Relaxed structures: Pnma CaTiO3(010) on Cmc21 Bi2GeO5(100)

1 cell of CaTiO3(010) on 1 of Bi2GeO5(100), with [001] along [001]; the film is strained by +0.7% and −0.1% in the plane and +0.0% along its normal. The learned potential PET-MAD placed the film on the substrate, for up to three pairs of terminations. DFT then relaxed up to 6 Å on each side of the interface, with the rest of the substrate held and the rest of the film rigid, and the same atoms of each slab alone.

The interface (12 Bi, 10 Ca, 6 Ge, 60 O and 10 Ti atoms), relaxed in r2SCAN+rVV10:
98
Lattice="5.356 0 0 0 5.4836 0 0 0 56" pbc="T T F"
O 4.488 0.635 7.367
O 1.809 4.865 7.365
Bi 2.648 1.027 8.259
Bi 5.326 4.469 8.254
O 0.733 0.476 9.746
O 3.412 5.013 9.743
O 3.947 2.351 10.578
O 1.27 3.139 10.575
Ge 0.226 1.696 10.865
Ge 2.904 3.795 10.863
O 0.362 1.156 12.512
O 3.04 4.335 12.51
Bi 2.695 1.226 13.51
Bi 0.017 4.258 13.51
O 4.139 0.052 14.78
O 1.461 2.69 14.809
O 4.139 2.794 14.809
O 1.461 5.431 14.78
Bi 0.017 1.516 16.079
Bi 2.695 3.968 16.079
O 3.13 1.806 17.192
O 0.452 3.678 17.192
O 1.132 0.492 18.712
Ge 2.844 1.027 18.712
Ge 0.166 4.457 18.712
O 3.81 4.992 18.712
O 3.13 1.806 20.232
O 0.452 3.678 20.232
Bi 0.017 1.516 21.345
Bi 2.695 3.968 21.345
O 4.139 0.052 22.645
O 1.461 2.69 22.615
O 4.139 2.794 22.615
O 1.461 5.431 22.645
Bi 2.695 1.226 23.915
Bi 0.017 4.258 23.915
O 0.299 1.313 24.837
O 2.976 4.201 24.873
Ge 0.265 1.657 26.541
Ge 2.941 3.801 26.564
O 4.061 2.42 26.972
O 1.363 3.053 26.98
O 0.937 0.298 27.377
O 3.59 5.114 27.498
Bi 0.018 4.409 28.836
Bi 2.764 1.057 29.314
O 4.955 0.941 29.574
O 2.046 4.515 29.621
O 3.874 3.075 31.15
O 3.248 0.428 31.39
Ti 2.397 4.036 31.51
Ti 5.016 1.312 31.572
O 1.144 2.604 31.698
O 0.692 5.367 31.918
Ca 2.251 1.161 33.393
O 4.558 1.573 33.419
Ca 5.049 3.898 33.397
O 2.718 4.218 33.401
O 1.176 2.568 35.003
O 0.741 5.311 34.999
Ti 4.994 1.41 35.31
Ti 2.318 4.15 35.312
O 3.421 0.257 35.603
O 3.852 3.001 35.636
O 0.038 1.307 37.203
Ca 2.353 1.65 37.204
O 1.895 4.047 37.203
Ca 4.936 4.392 37.203
O 3.427 0.262 38.801
O 3.857 3.002 38.8
Ti 4.984 1.422 39.107
Ti 2.305 4.163 39.108
O 1.18 2.58 39.415
O 0.749 5.32 39.412
Ca 2.257 1.192 41.012
O 4.572 1.536 41.012
Ca 5.03 3.934 41.012
O 2.716 4.277 41.012
O 1.181 2.581 42.609
O 0.753 5.323 42.609
Ti 4.982 1.421 42.916
Ti 2.304 4.161 42.917
O 3.43 0.262 43.225
O 3.86 3.004 43.223
O 0.029 1.319 44.799
Ca 2.339 1.647 44.773
O 1.904 4.06 44.799
Ca 4.954 4.388 44.772
O 3.399 0.316 46.438
O 3.888 3.057 46.437
Ti 4.987 1.354 46.756
Ti 2.308 4.097 46.757
O 1.211 2.555 46.998
O 0.721 5.297 46.997
Ca 2.392 1.137 48.387
Ca 4.904 3.874 48.388
O 4.633 1.561 48.601
O 2.657 4.303 48.601

The strained slab of Pnma CaTiO3(010) alone (10 Ca, 30 O and 10 Ti atoms), relaxed in r2SCAN+rVV10:
50
Lattice="5.356 0 0 0 5.4836 0 0 0 30.72" pbc="T T F"
O 3.492 0.236 6.688
O 3.826 2.977 6.688
Ti 4.896 1.319 7.04
Ti 2.42 4.06 7.04
O 1.113 2.724 7.212
O 0.85 5.466 7.212
Ca 2.226 1.233 8.697
Ca 5.09 3.975 8.696
O 4.562 1.495 8.842
O 2.755 4.237 8.842
O 1.192 2.544 10.418
O 0.77 5.286 10.418
Ti 5.01 1.5 10.759
Ti 2.302 4.241 10.758
O 3.447 0.224 11.073
O 3.87 2.966 11.073
O 0.051 1.307 12.631
Ca 2.366 1.65 12.631
O 1.908 4.047 12.631
Ca 4.95 4.392 12.631
O 3.441 0.262 14.228
O 3.871 3.002 14.227
Ti 4.997 1.423 14.534
Ti 2.318 4.163 14.535
O 1.194 2.58 14.842
O 0.763 5.321 14.84
Ca 2.27 1.192 16.44
O 4.586 1.536 16.439
Ca 5.043 3.935 16.44
O 2.729 4.278 16.439
O 1.195 2.582 18.037
O 0.766 5.323 18.037
Ti 4.996 1.421 18.344
Ti 2.318 4.162 18.344
O 3.443 0.263 18.652
O 3.873 3.004 18.651
O 0.042 1.319 20.227
Ca 2.353 1.647 20.2
O 1.918 4.06 20.226
Ca 4.967 4.388 20.199
O 3.413 0.317 21.866
O 3.901 3.057 21.865
Ti 5.001 1.355 22.184
Ti 2.322 4.097 22.184
O 1.224 2.556 22.425
O 0.735 5.298 22.424
Ca 2.406 1.137 23.814
Ca 4.917 3.874 23.816
O 4.647 1.562 24.028
O 2.671 4.303 24.028

The interface (12 Bi, 10 Ca, 6 Ge, 60 O and 10 Ti atoms), relaxed in r2SCAN+rVV10:
98
Lattice="5.356 0 0 0 5.4836 0 0 0 56" pbc="T T F"
O 4.488 0.635 7.175
O 1.809 4.865 7.173
Bi 2.648 1.027 8.067
Bi 5.326 4.469 8.062
O 0.733 0.476 9.554
O 3.412 5.013 9.552
O 3.947 2.351 10.386
O 1.27 3.139 10.384
Ge 0.226 1.696 10.673
Ge 2.904 3.795 10.671
O 0.362 1.156 12.32
O 3.04 4.335 12.318
Bi 2.695 1.226 13.318
Bi 0.017 4.258 13.318
O 4.139 0.052 14.588
O 1.461 2.69 14.618
O 4.139 2.794 14.618
O 1.461 5.431 14.588
Bi 0.017 1.516 15.888
Bi 2.695 3.968 15.888
O 3.13 1.806 17.001
O 0.452 3.678 17.001
O 1.132 0.492 18.521
Ge 2.844 1.027 18.521
Ge 0.166 4.457 18.521
O 3.81 4.992 18.521
O 3.13 1.806 20.041
O 0.452 3.678 20.041
Bi 0.017 1.516 21.154
Bi 2.695 3.968 21.154
O 1.461 2.69 22.424
O 4.139 2.794 22.424
O 4.139 0.052 22.453
O 1.461 5.431 22.453
Bi 2.695 1.226 23.723
Bi 0.017 4.258 23.723
O 0.319 1.198 24.693
O 2.998 4.284 24.68
Ge 0.231 1.687 26.358
Ge 2.907 3.812 26.351
O 3.968 2.378 26.691
O 1.295 3.121 26.688
O 0.791 0.458 27.435
O 3.493 5.064 27.389
Bi 2.601 1.064 28.85
Bi 5.285 4.351 29.035
O 1.951 4.712 29.611
O 4.563 0.707 29.692
O 2.113 1.626 31.431
O 5.238 3.892 31.396
Ca 5.139 1.432 31.697
Ca 2.301 3.963 31.682
O 3.527 5.327 33.061
Ti 2.397 1.41 33.308
O 3.887 2.566 33.25
Ti 5.018 4.151 33.333
O 0.834 0.198 33.508
O 1.204 2.955 33.653
O 2.731 1.247 35.27
Ca 5.073 1.619 35.275
O 4.648 4.079 35.258
Ca 2.315 4.357 35.287
O 0.797 0.229 36.847
O 1.227 2.969 36.846
Ti 2.353 1.39 37.153
Ti 5.031 4.13 37.154
O 3.906 2.547 37.461
O 3.475 5.287 37.458
Ca 4.983 1.159 39.059
O 1.942 1.503 39.058
Ca 2.399 3.902 39.058
O 0.085 4.245 39.058
O 3.907 2.549 40.655
O 3.478 5.29 40.655
Ti 2.352 1.389 40.962
Ti 5.03 4.129 40.963
O 0.8 0.23 41.271
O 1.229 2.971 41.269
O 2.764 1.274 42.867
Ca 5.079 1.617 42.867
O 4.62 4.014 42.867
Ca 2.306 4.359 42.867
O 0.803 0.19 44.425
O 1.225 2.932 44.423
Ti 2.369 1.466 44.729
Ti 5.014 4.206 44.731
O 3.904 2.514 45.072
O 3.481 5.255 45.071
O 1.92 1.471 46.648
O 0.11 4.214 46.647
Ca 4.937 1.196 46.787
Ca 2.449 3.938 46.79
O 3.836 2.688 48.282
O 3.555 5.43 48.284
Ti 2.25 1.284 48.45
Ti 5.136 4.026 48.45
O 0.843 0.209 48.805
O 1.192 2.952 48.806

The strained slab of Pnma CaTiO3(010) alone (10 Ca, 30 O and 10 Ti atoms), relaxed in r2SCAN+rVV10:
50
Lattice="5.356 0 0 0 5.4836 0 0 0 30.72" pbc="T T F"
O 2.015 1.537 6.687
O 0.053 4.279 6.687
Ca 5.136 1.103 6.9
Ca 2.29 3.843 6.899
O 3.964 2.519 8.291
O 3.459 5.261 8.291
Ti 2.376 1.326 8.535
Ti 5.052 4.068 8.536
O 0.785 0.295 8.858
O 1.282 3.037 8.857
O 2.776 1.294 10.483
Ca 5.087 1.629 10.523
O 4.647 4.035 10.483
Ca 2.337 4.371 10.524
O 0.817 0.236 12.069
O 1.247 2.976 12.068
Ti 2.373 1.397 12.376
Ti 5.05 4.137 12.376
O 3.926 2.554 12.683
O 3.495 5.294 12.681
Ca 5.002 1.166 14.281
O 1.962 1.51 14.28
Ca 2.419 3.909 14.281
O 0.105 4.252 14.28
O 3.927 2.555 15.877
O 3.498 5.297 15.877
Ti 2.372 1.395 16.184
Ti 5.05 4.136 16.185
O 0.819 0.236 16.493
O 1.249 2.978 16.492
O 2.783 1.281 18.089
Ca 5.098 1.624 18.089
O 4.64 4.021 18.089
Ca 2.326 4.366 18.089
O 0.823 0.197 19.647
O 1.244 2.939 19.646
Ti 2.389 1.472 19.951
Ti 5.034 4.213 19.953
O 3.923 2.52 20.294
O 3.501 5.262 20.294
O 1.94 1.478 21.87
O 0.13 4.221 21.869
Ca 4.956 1.203 22.009
Ca 2.468 3.945 22.012
O 3.855 2.695 23.504
O 3.575 5.437 23.506
Ti 2.27 1.291 23.672
Ti 5.155 4.033 23.672
O 0.863 0.216 24.027
O 1.212 2.959 24.028
